Relaxed crystal structures

Fe3Rh2 (I4/mmm), relaxed in r2SCAN:
{"group": "I4/mmm", "cell": {"a": 2.951, "c": 15.022}, "sites": [["Fe", "2a", 0, 0, 0], ["Fe", "4e", 0, 0, 0.2033], ["Rh", "4e", 0, 0, 0.3993]]}

Fe3Pt2 (I4/mmm), relaxed in r2SCAN:
{"group": "I4/mmm", "cell": {"a": 2.748, "c": 18.054}, "sites": [["Fe", "2a", 0, 0, 0], ["Fe", "4e", 0, 0, 0.204], ["Pt", "4e", 0, 0, 0.3954]]}

Fe3Pd2 (I4/mmm), relaxed in r2SCAN:
{"group": "I4/mmm", "cell": {"a": 2.704, "c": 18.377}, "sites": [["Fe", "2a", 0, 0, 0], ["Fe", "4e", 0, 0, 0.2033], ["Pd", "4e", 0, 0, 0.3971]]}

Fe3Ni2 (R-3m), relaxed in r2SCAN:
{"group": "R-3m", "cell": {"a": 4.013, "c": 12.299}, "sites": [["Fe", "3a", 0, 0, 0], ["Fe", "6c", 0, 0, 0.1979], ["Ni", "6c", 0, 0, 0.3951]]}

Fe3Rh2 (R-3m), relaxed in r2SCAN:
{"group": "R-3m", "cell": {"a": 4.178, "c": 12.984}, "sites": [["Fe", "3a", 0, 0, 0], ["Fe", "6c", 0, 0, 0.1971], ["Rh", "6c", 0, 0, 0.3971]]}

Fe3Pd2 (I4/mmm), relaxed in r2SCAN:
{"group": "I4/mmm", "cell": {"a": 2.907, "c": 15.752}, "sites": [["Fe", "2a", 0, 0, 0], ["Fe", "4e", 0, 0, 0.4099], ["Pd", "4e", 0, 0, 0.1877]]}

Fe3Ni2 (I4/mmm), relaxed in r2SCAN:
{"group": "I4/mmm", "cell": {"a": 2.836, "c": 14.092}, "sites": [["Fe", "2a", 0, 0, 0], ["Fe", "4e", 0, 0, 0.3969], ["Ni", "4e", 0, 0, 0.1977]]}

Fe3Pd2 (P4/mmm), relaxed in r2SCAN:
{"group": "P4/mmm", "cell": {"a": 2.739, "c": 17.833}, "sites": [["Fe", "1a", 0, 0, 0], ["Fe", "1d", 0.5, 0.5, 0.5], ["Fe", "2g", 0, 0, 0.207], ["Fe", "2g", 0, 0, 0.4122], ["Pd", "2h", 0.5, 0.5, 0.1031], ["Pd", "2h", 0.5, 0.5, 0.3117]]}

Fe3Pd2 (P4/mmm), relaxed in r2SCAN:
{"group": "P4/mmm", "cell": {"a": 2.881, "c": 16.026}, "sites": [["Fe", "1a", 0, 0, 0], ["Fe", "2h", 0.5, 0.5, 0.0889], ["Fe", "2g", 0, 0, 0.1786], ["Pd", "2h", 0.5, 0.5, 0.2762], ["Pd", "2g", 0, 0, 0.4001], ["Fe", "1d", 0.5, 0.5, 0.5]]}
